Relaxed structures from a DFT study of the coincidence interface of Al-terminated θ-CuAl2(001) with Ta-terminated WC-type TaN(0001)

They can include metastable forms and reference structures, such as a clean host or a free molecule. Learned potentials proposed many of the starting structures, and made any amorphous part.

A periodic cell (Al62Cu31N45Ta60), relaxed in r2SCAN with the first 48 atoms held:
198
Lattice="6.0007 6.0007 0 -12.0015 6.0007 0 -0.606 -0.1212 23.9864" pbc="T T T"
Cu -5.901 4.81 0.956
Cu -2.119 8.592 0.954
Cu -1.66 2.664 1.134
Cu 0.031 4.351 1.138
Cu -10.863 5.702 1.057
Cu -9.004 7.556 1.052
Al -3.794 3.675 1.347
Al -8.391 5.079 1.316
Al -3.814 6.517 1.303
Al -0.982 6.486 1.328
Al 1.763 6.913 1.313
Al -7.09 9.76 1.275
Al -6.525 7.131 1.413
Al -4.448 9.22 1.415
Al 0.665 2.027 1.519
Al 2.387 4.179 1.514
Al 4.504 6.298 1.509
Al -0.2 8.895 2.434
N -9.244 5.205 21.403
N -12.043 5.995 21.449
N -4.458 6.418 21.439
N -7.236 7.208 21.43
N -10.034 8.004 21.448
N -5.248 9.198 21.431
N -0.849 2.811 21.502
N -3.647 3.6 21.452
N -6.449 4.395 21.472
N 1.171 4.793 21.493
N -1.64 5.608 21.451
N 3.167 6.791 21.494
N 0.359 7.603 21.478
N -2.434 8.411 21.473
N -8.046 10.007 21.459
Ta -4.007 1.992 22.926
Ta -2.058 4.021 22.935
Ta -4.83 4.807 22.889
Ta -7.667 5.622 22.874
Ta -0.032 5.969 22.922
Ta -10.415 6.375 22.857
Ta -2.847 6.792 22.888
Ta -8.406 8.381 22.893
Ta -3.663 9.628 22.876
Ta -6.42 10.367 22.897
Ta -1.217 1.165 22.973
Ta 0.796 3.179 22.971
Ta 2.786 5.175 23.022
Ta -5.641 7.603 22.953
Ta -0.816 8.777 23.012
Cu -2.798 1.974 3.044
Cu -8.176 8.402 3.023
Cu -5.718 10.86 3.035
Cu -5.252 5.274 3.132
Cu 0.627 5.484 3.086
Cu -2.559 8.018 3.183
Al -1.343 3.978 3.589
Al -9.634 6.293 3.645
Al -0.504 1.142 4.072
Al 1.501 3.175 4.062
Al -6.423 7.176 4.328
Al -7.669 10.341 4.32
Al -4.522 3.143 4.412
Al -7.686 4.315 4.364
Al -3.237 5.964 4.417
Al 2.502 6.141 4.44
Al -4.475 9.146 4.376
Al -0.483 7.224 4.499
Cu -8.575 8.043 5.335
Cu -2.436 2.209 5.398
Cu -5.43 11.233 5.399
Cu 0.438 5.107 5.466
Cu -5.486 5.177 5.498
Cu -2.523 8.144 5.591
Al -6.511 9.159 6.35
Al 2.484 4.085 6.516
Al -3.408 4.192 6.571
Al -7.569 6.018 6.642
Al 4.505 6.148 6.552
Al -0.404 3.073 6.66
Al -10.524 7.154 6.694
Al 1.423 7.158 6.706
Al -4.593 7.255 6.661
Al -0.473 9.113 6.671
Al -1.538 6.11 6.805
Al -3.461 10.159 6.846
Cu -2.478 2.138 7.781
Cu -8.417 8.084 7.753
Cu -5.453 5.108 7.878
Cu 0.543 5.104 7.909
Cu -5.536 11.117 7.877
Cu -2.461 8.138 8.053
Al 3.969 4.524 8.728
Al -5.929 8.798 8.83
Al -4.686 2.826 8.869
Al -2.699 4.744 9.037
Al -0.535 1.14 9.149
Al 1.554 3.049 9.086
Al -7.227 3.771 9.376
Al 2.13 6.33 9.433
Al -9.835 6.351 9.426
Al -6.91 6.453 9.363
Al -0.717 6.806 9.412
Al -4.105 7.059 9.443
Cu -3.725 9.736 9.778
Cu -0.472 4.181 9.916
Cu -2.453 2.439 10.087
Cu -8.239 8.384 10.1
Cu -4.979 4.868 10.217
Cu -6.11 10.772 10.235
Al -3.65 3.589 11.949
Al 1.162 4.759 11.867
Al -9.306 5.229 11.917
Al -1.574 5.615 11.879
Al 3.119 6.861 11.939
Al 0.334 7.57 11.913
Cu -9.933 7.983 11.904
Al -2.436 8.404 11.857
Al -5.194 9.157 11.893
Al -8.056 10.058 11.873
Al 0.052 0.321 11.987
Al -0.883 2.874 11.951
Al -6.55 4.421 11.98
Al -4.463 6.448 11.993
Al -7.295 7.199 11.983
Ta -1.25 1.221 14.222
Ta -4.059 2.011 14.213
Ta 0.776 3.193 14.195
Ta -2.046 4.02 14.21
Ta -4.845 4.808 14.234
Ta 2.769 5.217 14.179
Ta -7.64 5.605 14.2
Ta -0.03 5.996 14.21
Ta -10.412 6.413 14.215
Ta -2.83 6.806 14.198
Ta -5.642 7.616 14.188
Ta -8.435 8.422 14.221
Ta -0.844 8.8 14.21
Ta -3.629 9.606 14.209
Ta -6.425 10.425 14.189
N -0.846 2.822 15.676
N -3.653 3.613 15.683
N -6.448 4.41 15.681
N 1.164 4.808 15.665
N -9.244 5.215 15.674
N -1.642 5.621 15.677
N -12.045 6.023 15.666
N -4.444 6.418 15.673
N 3.148 6.817 15.68
N -7.246 7.22 15.668
N 0.348 7.613 15.68
N -10.041 8.025 15.674
N -2.443 8.408 15.673
N -5.248 9.223 15.661
N -8.041 10.027 15.662
Ta -1.241 1.211 17.12
Ta -4.042 2.006 17.122
Ta 0.761 3.211 17.113
Ta -2.04 4.008 17.118
Ta -4.84 4.806 17.116
Ta 2.76 5.211 17.115
Ta -7.64 5.608 17.107
Ta -0.038 6.007 17.117
Ta -10.442 6.413 17.107
Ta -2.839 6.807 17.112
Ta -5.64 7.61 17.103
Ta -8.438 8.413 17.107
Ta -0.84 8.805 17.118
Ta -3.641 9.608 17.104
Ta -6.441 10.414 17.102
N -0.841 2.809 18.578
N -3.642 3.605 18.573
N -6.443 4.403 18.566
N 1.161 4.808 18.578
N -9.243 5.208 18.55
N -1.639 5.607 18.571
N -12.048 6.013 18.561
N -4.443 6.409 18.562
N 3.159 6.807 18.58
N -7.241 7.21 18.554
N 0.358 7.606 18.578
N -10.045 8.016 18.561
N -2.439 8.407 18.565
N -5.243 9.21 18.553
N -8.045 10.015 18.563
Ta -1.24 1.205 20.039
Ta -4.039 1.999 20.032
Ta 0.76 3.204 20.037
Ta -2.038 4.002 20.027
Ta -4.84 4.801 20.015
Ta 2.762 5.203 20.04
Ta -7.638 5.601 19.999
Ta -0.035 6.002 20.031
Ta -10.442 6.407 19.997
Ta -2.837 6.804 20.014
Ta -5.639 7.604 20.006
Ta -8.439 8.406 20.007
Ta -0.838 8.801 20.037
Ta -3.637 9.602 19.999
Ta -6.441 10.405 20.007

A periodic cell (Al62Cu31N45Ta60), relaxed in r2SCAN with the first 48 atoms held:
198
Lattice="6.0007 6.0007 0 -12.0015 6.0007 0 -0.606 -0.1212 23.9864" pbc="T T T"
Cu -5.901 4.81 0.956
Cu -2.119 8.592 0.954
Cu -1.66 2.664 1.134
Cu 0.031 4.351 1.138
Cu -10.863 5.702 1.057
Cu -9.004 7.556 1.052
Al -3.794 3.675 1.347
Al -8.391 5.079 1.316
Al -3.814 6.517 1.303
Al -0.982 6.486 1.328
Al 1.763 6.913 1.313
Al -7.09 9.76 1.275
Al -6.525 7.131 1.413
Al -4.448 9.22 1.415
Al 0.665 2.027 1.519
Al 2.387 4.179 1.514
Al 4.504 6.298 1.509
Al -0.2 8.895 2.434
N -9.244 5.205 21.403
N -12.043 5.995 21.449
N -4.458 6.418 21.439
N -7.236 7.208 21.43
N -10.034 8.004 21.448
N -5.248 9.198 21.431
N -0.849 2.811 21.502
N -3.647 3.6 21.452
N -6.449 4.395 21.472
N 1.171 4.793 21.493
N -1.64 5.608 21.451
N 3.167 6.791 21.494
N 0.359 7.603 21.478
N -2.434 8.411 21.473
N -8.046 10.007 21.459
Ta -4.007 1.992 22.926
Ta -2.058 4.021 22.935
Ta -4.83 4.807 22.889
Ta -7.667 5.622 22.874
Ta -0.032 5.969 22.922
Ta -10.415 6.375 22.857
Ta -2.847 6.792 22.888
Ta -8.406 8.381 22.893
Ta -3.663 9.628 22.876
Ta -6.42 10.367 22.897
Ta -1.217 1.165 22.973
Ta 0.796 3.179 22.971
Ta 2.786 5.175 23.022
Ta -5.641 7.603 22.953
Ta -0.816 8.777 23.012
Cu -2.803 1.995 3.046
Cu -8.18 8.409 3.022
Cu -5.723 10.865 3.03
Cu -5.264 5.277 3.136
Cu 0.633 5.487 3.086
Cu -2.563 8.028 3.184
Al -1.339 3.99 3.582
Al -9.632 6.298 3.653
Al -0.515 1.157 4.07
Al 1.493 3.178 4.072
Al -6.426 7.186 4.331
Al -7.679 10.358 4.309
Al -4.533 3.15 4.425
Al -7.688 4.324 4.364
Al -3.242 5.973 4.416
Al 2.504 6.165 4.439
Al -4.472 9.161 4.37
Al -0.488 7.227 4.498
Cu -8.569 8.067 5.334
Cu -2.436 2.237 5.406
Cu -5.44 11.25 5.382
Cu 0.443 5.125 5.464
Cu -5.496 5.188 5.504
Cu -2.522 8.156 5.592
Al -6.503 9.176 6.333
Al 2.508 4.127 6.517
Al -3.408 4.22 6.577
Al -7.593 6.024 6.648
Al 4.498 6.187 6.563
Al -0.397 3.101 6.665
Al -10.518 7.18 6.652
Al 1.441 7.185 6.709
Al -4.592 7.265 6.656
Al -0.476 9.115 6.674
Al -1.528 6.123 6.815
Al -3.477 10.16 6.849
Cu -2.465 2.193 7.802
Cu -8.391 8.112 7.754
Cu -5.563 11.144 7.838
Cu -5.456 5.106 7.873
Cu 0.56 5.127 7.902
Cu -2.46 8.131 8.057
Al 3.992 4.531 8.761
Al -5.918 8.819 8.812
Al -4.721 2.812 8.908
Al 1.571 3.044 9.008
Al -2.747 4.755 9.083
Al -0.502 1.18 9.183
Al -9.741 6.268 9.271
Al -6.903 6.484 9.338
Al -7.247 3.782 9.372
Al 2.158 6.336 9.413
Al -4.121 7.07 9.446
Al -0.737 6.723 9.463
Cu -0.508 4.055 9.818
Cu -3.71 9.694 9.801
Cu -2.477 2.444 10.11
Cu -8.304 8.35 10.141
Cu -5.046 4.894 10.21
Cu -6.014 10.808 10.195
Al -3.647 3.646 11.937
Al 1.057 4.844 11.852
Al -9.319 5.193 11.903
Cu -1.508 5.642 11.854
Al 3.07 6.881 11.942
Al 0.272 7.566 11.92
Al -10.022 8.07 11.894
Al -2.424 8.342 11.856
Al -5.187 9.147 11.902
Al -7.995 10.112 11.854
Al -0.062 0.238 12.019
Al -0.906 2.899 11.958
Al -6.56 4.393 11.99
Al -4.4 6.418 11.991
Al -7.22 7.176 11.978
Ta -1.257 1.221 14.226
Ta -4.069 2.01 14.204
Ta 0.773 3.203 14.195
Ta -2.043 4.02 14.219
Ta -4.846 4.804 14.232
Ta 2.765 5.212 14.166
Ta -7.647 5.608 14.193
Ta -0.04 5.995 14.223
Ta -10.42 6.413 14.199
Ta -2.818 6.793 14.195
Ta -5.636 7.609 14.192
Ta -8.431 8.421 14.218
Ta -0.846 8.803 14.216
Ta -3.628 9.598 14.211
Ta -6.422 10.414 14.207
N -0.847 2.821 15.677
N -3.653 3.612 15.679
N -6.453 4.413 15.682
N 1.16 4.808 15.666
N -9.249 5.215 15.669
N -1.643 5.617 15.682
N -12.044 6.021 15.667
N -4.443 6.414 15.673
N 3.143 6.814 15.674
N -7.244 7.216 15.667
N 0.345 7.611 15.682
N -10.042 8.022 15.673
N -2.443 8.404 15.674
N -5.244 9.217 15.666
N -8.043 10.025 15.664
Ta -1.242 1.21 17.119
Ta -4.043 2.004 17.12
Ta 0.76 3.209 17.115
Ta -2.042 4.006 17.118
Ta -4.842 4.805 17.116
Ta 2.759 5.209 17.113
Ta -7.642 5.608 17.106
Ta -0.039 6.004 17.12
Ta -10.443 6.412 17.105
Ta -2.841 6.805 17.112
Ta -5.64 7.608 17.104
Ta -8.439 8.411 17.106
Ta -0.841 8.805 17.12
Ta -3.641 9.607 17.104
Ta -6.441 10.412 17.105
N -9.244 5.208 18.55
N -0.842 2.808 18.578
N -3.643 3.604 18.573
N -6.444 4.403 18.566
N 1.161 4.806 18.578
N -1.64 5.606 18.572
N -12.048 6.012 18.56
N -4.443 6.408 18.562
N 3.158 6.806 18.578
N -7.242 7.209 18.554
N 0.358 7.605 18.578
N -10.045 8.014 18.56
N -2.439 8.406 18.565
N -5.244 9.208 18.553
N -8.046 10.014 18.563
Ta -1.24 1.204 20.039
Ta -4.04 1.998 20.032
Ta 0.76 3.203 20.038
Ta -2.038 4.001 20.027
Ta -4.841 4.8 20.015
Ta 2.762 5.203 20.04
Ta -7.638 5.6 19.999
Ta -0.035 6.002 20.031
Ta -10.443 6.406 19.996
Ta -2.837 6.803 20.014
Ta -5.64 7.603 20.006
Ta -8.44 8.406 20.007
Ta -0.838 8.801 20.037
Ta -3.637 9.601 19.999
Ta -6.442 10.404 20.008

A periodic cell (Al62Cu31N45Ta60), relaxed in r2SCAN with the first 48 atoms held:
198
Lattice="6.0007 6.0007 0 -12.0015 6.0007 0 -0.606 -0.1212 23.9864" pbc="T T T"
Cu -5.901 4.81 0.956
Cu -2.119 8.592 0.954
Cu -1.66 2.664 1.134
Cu 0.031 4.351 1.138
Cu -10.863 5.702 1.057
Cu -9.004 7.556 1.052
Al -3.794 3.675 1.347
Al -8.391 5.079 1.316
Al -3.814 6.517 1.303
Al -0.982 6.486 1.328
Al 1.763 6.913 1.313
Al -7.09 9.76 1.275
Al -6.525 7.131 1.413
Al -4.448 9.22 1.415
Al 0.665 2.027 1.519
Al 2.387 4.179 1.514
Al 4.504 6.298 1.509
Al -0.2 8.895 2.434
N -9.244 5.205 21.403
N -12.043 5.995 21.449
N -4.458 6.418 21.439
N -7.236 7.208 21.43
N -10.034 8.004 21.448
N -5.248 9.198 21.431
N -0.849 2.811 21.502
N -3.647 3.6 21.452
N -6.449 4.395 21.472
N 1.171 4.793 21.493
N -1.64 5.608 21.451
N 3.167 6.791 21.494
N 0.359 7.603 21.478
N -2.434 8.411 21.473
N -8.046 10.007 21.459
Ta -4.007 1.992 22.926
Ta -2.058 4.021 22.935
Ta -4.83 4.807 22.889
Ta -7.667 5.622 22.874
Ta -0.032 5.969 22.922
Ta -10.415 6.375 22.857
Ta -2.847 6.792 22.888
Ta -8.406 8.381 22.893
Ta -3.663 9.628 22.876
Ta -6.42 10.367 22.897
Ta -1.217 1.165 22.973
Ta 0.796 3.179 22.971
Ta 2.786 5.175 23.022
Ta -5.641 7.603 22.953
Ta -0.816 8.777 23.012
Cu -2.796 1.98 3.046
Cu -8.165 8.393 3.026
Cu -5.705 10.846 3.032
Cu -5.249 5.272 3.144
Cu 0.642 5.479 3.09
Cu -2.541 8.014 3.197
Al -1.329 3.975 3.585
Al -9.61 6.277 3.663
Al -0.498 1.135 4.065
Al 1.515 3.164 4.075
Al -6.395 7.174 4.347
Al -7.648 10.328 4.325
Al -4.505 3.155 4.428
Al -7.665 4.304 4.393
Al -3.233 5.968 4.442
Al 2.527 6.141 4.44
Al -4.445 9.143 4.388
Al -0.469 7.219 4.505
Cu -8.539 8.035 5.341
Cu -2.408 2.217 5.4
Cu -5.408 11.235 5.383
Cu 0.47 5.108 5.471
Cu -5.463 5.183 5.522
Cu -2.505 8.129 5.626
Al -6.459 9.141 6.35
Al 2.527 4.084 6.523
Al -3.361 4.184 6.61
Al 4.522 6.143 6.552
Al -0.382 3.101 6.7
Al -7.559 5.989 6.698
Al -10.504 7.174 6.653
Al 1.459 7.178 6.708
Al -0.466 9.095 6.702
Al -1.479 6.1 6.822
Al -4.526 7.213 6.787
Al -3.445 10.11 6.894
Cu -2.428 2.112 7.783
Cu -8.367 8.094 7.757
Cu -5.534 11.138 7.833
Cu -5.416 5.087 7.89
Cu 0.636 5.115 7.917
Cu -2.448 8.056 8.139
Al 4.035 4.472 8.763
Al -5.783 8.808 8.815
Al -4.638 2.864 8.859
Al 1.553 3.016 9.032
Al -2.801 5.061 9.083
Al -0.499 1.148 9.199
Al -9.603 6.188 9.177
Al -7.246 3.832 9.325
Al 2.271 6.379 9.368
Al -6.793 6.504 9.398
Al -0.575 6.816 9.408
Cu -4.276 7.054 9.468
Cu -0.531 4.183 9.844
Cu -3.665 9.67 9.853
Cu -2.447 2.556 10.069
Cu -8.311 8.322 10.135
Cu -5.043 4.826 10.243
Cu -5.979 10.807 10.187
Al 1.126 4.839 11.846
Al -2.445 8.399 11.845
Al -7.993 10.098 11.842
Al -0.876 2.872 11.933
Al -3.673 3.604 11.947
Al -9.341 5.21 11.903
Al -1.576 5.617 11.858
Al -4.444 6.462 11.922
Al 3.091 6.911 11.921
Al 0.311 7.607 11.918
Al -10.023 8.065 11.897
Al -5.194 9.148 11.893
Al -0.063 0.232 12.014
Al -6.58 4.417 11.99
Al -7.255 7.188 11.996
Ta -1.26 1.225 14.223
Ta -4.068 2.012 14.208
Ta 0.766 3.209 14.19
Ta -2.049 4.022 14.199
Ta -4.85 4.812 14.222
Ta 2.765 5.215 14.166
Ta -7.653 5.61 14.197
Ta -0.037 6 14.207
Ta -10.425 6.415 14.199
Ta -2.835 6.807 14.182
Ta -5.642 7.613 14.185
Ta -8.435 8.423 14.223
Ta -0.853 8.803 14.21
Ta -3.637 9.605 14.213
Ta -6.428 10.417 14.201
N -0.851 2.824 15.675
N -3.658 3.616 15.673
N -6.456 4.413 15.673
N 1.159 4.811 15.662
N -9.255 5.218 15.67
N -1.648 5.622 15.671
N -12.049 6.024 15.665
N -4.448 6.419 15.666
N 3.143 6.817 15.673
N -7.248 7.218 15.667
N 0.342 7.615 15.678
N -10.048 8.027 15.671
N -2.45 8.408 15.67
N -5.25 9.22 15.664
N -8.047 10.029 15.664
Ta -1.245 1.213 17.118
Ta -4.046 2.008 17.118
Ta 0.756 3.213 17.113
Ta -2.045 4.01 17.113
Ta -4.845 4.808 17.11
Ta 2.756 5.213 17.112
Ta -7.644 5.61 17.105
Ta -0.043 6.008 17.115
Ta -10.447 6.414 17.105
Ta -2.843 6.807 17.107
Ta -5.643 7.61 17.102
Ta -8.443 8.414 17.106
Ta -0.844 8.807 17.116
Ta -3.645 9.609 17.103
Ta -6.445 10.415 17.103
N -9.246 5.209 18.549
N -0.845 2.81 18.576
N -3.645 3.606 18.569
N -6.445 4.404 18.564
N 1.158 4.809 18.576
N -1.642 5.608 18.568
N -12.051 6.014 18.56
N -4.445 6.409 18.559
N 3.156 6.808 18.577
N -7.244 7.211 18.553
N 0.356 7.607 18.575
N -10.048 8.017 18.56
N -2.441 8.407 18.563
N -5.246 9.21 18.553
N -8.049 10.016 18.562
Ta -1.241 1.205 20.038
Ta -4.041 1.999 20.031
Ta 0.759 3.205 20.037
Ta -2.04 4.002 20.025
Ta -4.842 4.801 20.013
Ta 2.76 5.204 20.039
Ta -7.639 5.601 19.998
Ta -0.037 6.003 20.029
Ta -10.444 6.407 19.996
Ta -2.838 6.804 20.012
Ta -5.641 7.604 20.005
Ta -8.441 8.407 20.007
Ta -0.839 8.802 20.035
Ta -3.638 9.602 19.998
Ta -6.443 10.405 20.007

A periodic cell (Al62Cu31N45Ta60), relaxed in r2SCAN with the first 48 atoms held:
198
Lattice="6.0007 6.0007 0 -12.0015 6.0007 0 -0.606 -0.1212 23.9864" pbc="T T T"
Cu -5.901 4.81 0.956
Cu -2.119 8.592 0.954
Cu -1.66 2.664 1.134
Cu 0.031 4.351 1.138
Cu -10.863 5.702 1.057
Cu -9.004 7.556 1.052
Al -3.794 3.675 1.347
Al -8.391 5.079 1.316
Al -3.814 6.517 1.303
Al -0.982 6.486 1.328
Al 1.763 6.913 1.313
Al -7.09 9.76 1.275
Al -6.525 7.131 1.413
Al -4.448 9.22 1.415
Al 0.665 2.027 1.519
Al 2.387 4.179 1.514
Al 4.504 6.298 1.509
Al -0.2 8.895 2.434
N -9.244 5.205 21.403
N -12.043 5.995 21.449
N -4.458 6.418 21.439
N -7.236 7.208 21.43
N -10.034 8.004 21.448
N -5.248 9.198 21.431
N -0.849 2.811 21.502
N -3.647 3.6 21.452
N -6.449 4.395 21.472
N 1.171 4.793 21.493
N -1.64 5.608 21.451
N 3.167 6.791 21.494
N 0.359 7.603 21.478
N -2.434 8.411 21.473
N -8.046 10.007 21.459
Ta -4.007 1.992 22.926
Ta -2.058 4.021 22.935
Ta -4.83 4.807 22.889
Ta -7.667 5.622 22.874
Ta -0.032 5.969 22.922
Ta -10.415 6.375 22.857
Ta -2.847 6.792 22.888
Ta -8.406 8.381 22.893
Ta -3.663 9.628 22.876
Ta -6.42 10.367 22.897
Ta -1.217 1.165 22.973
Ta 0.796 3.179 22.971
Ta 2.786 5.175 23.022
Ta -5.641 7.603 22.953
Ta -0.816 8.777 23.012
Cu -8.292 8.457 3.04
Cu -5.841 10.926 3.04
Cu -2.865 1.974 3.061
Cu -5.357 5.339 3.146
Cu 0.546 5.546 3.074
Cu -2.673 8.047 3.164
Al -1.401 3.961 3.556
Al -9.756 6.332 3.618
Al -0.633 1.181 4.132
Al 1.379 3.228 4.078
Al -7.819 4.344 4.302
Al -4.662 9.155 4.344
Al -4.601 3.213 4.433
Al -3.337 5.949 4.442
Al -6.602 7.206 4.356
Al -7.76 10.312 4.418
Al 2.386 6.122 4.474
Al -0.615 7.295 4.514
Cu -2.645 2.199 5.445
Cu 0.197 5.107 5.408
Cu -8.755 8.087 5.36
Cu -5.638 11.213 5.414
Cu -5.697 5.189 5.488
Cu -2.691 8.207 5.563
Al -0.668 3.056 6.638
Al 2.21 4.125 6.643
Al 4.258 6.133 6.619
Al -10.755 7.179 6.619
Al -4.768 7.237 6.587
Al -6.733 9.104 6.551
Al -7.77 6.087 6.654
Al 1.21 7.151 6.662
Al -0.676 9.156 6.667
Al -3.674 10.257 6.746
Al -3.711 4.171 6.795
Al -1.886 6.147 6.792
Cu 0.127 5.101 7.814
Cu -8.787 8.097 7.802
Cu -5.786 11.179 7.839
Cu -2.686 2.098 7.851
Cu -5.713 5.169 7.898
Cu -2.764 8.332 8.058
Cu -5.083 2.667 8.564
Al -5.268 8.855 8.748
Al 3.967 4.308 8.826
Al -2.149 4.241 9.116
Al 1.147 3.064 9.155
Al 1.98 6.145 9.202
Al -3.899 6.533 9.158
Al -6.919 6.831 9.167
Al -0.955 7.046 9.228
Al -0.942 1.058 9.366
Al -7.16 3.867 9.399
Al -10.047 6.365 9.364
Cu -3.516 9.921 9.973
Cu -4.738 4.536 10.129
Cu -3.257 2.255 10.166
Cu -0.086 4.983 10.167
Cu -8.582 8.292 10.177
Cu -6.019 10.732 10.188
Al 0.479 7.593 11.738
Al -0.843 2.975 11.787
Al -2.35 8.424 11.84
Al -7.928 10.031 11.843
Al -9.231 5.295 11.937
Al -1.583 5.687 11.935
Al -4.401 6.409 11.875
Al -7.193 7.207 11.922
Al -5.106 9.169 11.884
Al -3.542 3.669 12.048
Al -6.434 4.442 11.958
Al 1.329 4.76 11.987
Al -12.012 6.198 12.019
Al 3.278 6.792 11.957
Al -10.063 8.035 11.989
Ta -1.201 1.225 14.231
Ta -4.008 1.997 14.22
Ta 0.803 3.2 14.214
Ta -1.975 4.009 14.209
Ta -4.8 4.805 14.23
Ta 2.826 5.204 14.198
Ta -7.601 5.603 14.187
Ta 0.024 6.01 14.213
Ta -10.391 6.403 14.216
Ta -2.794 6.803 14.185
Ta -5.592 7.599 14.17
Ta -8.387 8.407 14.225
Ta -0.79 8.794 14.172
Ta -3.584 9.601 14.204
Ta -6.384 10.404 14.208
N -0.814 2.821 15.694
N -3.612 3.608 15.676
N -6.417 4.404 15.664
N 1.199 4.808 15.675
N -9.212 5.21 15.67
N -1.608 5.62 15.669
N -12.017 6.014 15.674
N -4.411 6.417 15.667
N 3.19 6.812 15.683
N -7.209 7.211 15.661
N 0.388 7.612 15.681
N -10.011 8.017 15.679
N -2.404 8.404 15.657
N -5.21 9.21 15.657
N -8.008 10.016 15.675
Ta -1.215 1.208 17.127
Ta -4.014 2.005 17.121
Ta 0.787 3.209 17.124
Ta -2.015 4.008 17.12
Ta -4.814 4.803 17.11
Ta 2.788 5.207 17.123
Ta -7.614 5.603 17.101
Ta -0.011 6.005 17.117
Ta -10.416 6.407 17.111
Ta -2.812 6.805 17.105
Ta -5.613 7.605 17.098
Ta -8.413 8.406 17.11
Ta -0.813 8.803 17.108
Ta -3.613 9.603 17.099
Ta -6.414 10.407 17.107
N -9.224 5.204 18.548
N -0.824 2.808 18.581
N -3.624 3.604 18.571
N -6.425 4.4 18.56
N 1.178 4.807 18.581
N -1.621 5.607 18.569
N -12.03 6.009 18.563
N -4.424 6.407 18.556
N 3.177 6.806 18.582
N -7.223 7.206 18.551
N 0.376 7.606 18.574
N -10.027 8.011 18.563
N -2.419 8.405 18.559
N -5.224 9.205 18.551
N -8.027 10.01 18.565
Ta -1.23 1.203 20.042
Ta -4.03 1.998 20.033
Ta 0.77 3.203 20.041
Ta -2.029 4.002 20.028
Ta -4.831 4.8 20.013
Ta 2.771 5.202 20.043
Ta -7.628 5.599 19.998
Ta -0.026 6.002 20.031
Ta -10.432 6.404 19.998
Ta -2.828 6.803 20.012
Ta -5.63 7.602 20.005
Ta -8.43 8.404 20.009
Ta -0.828 8.801 20.034
Ta -3.627 9.6 19.997
Ta -6.431 10.402 20.009
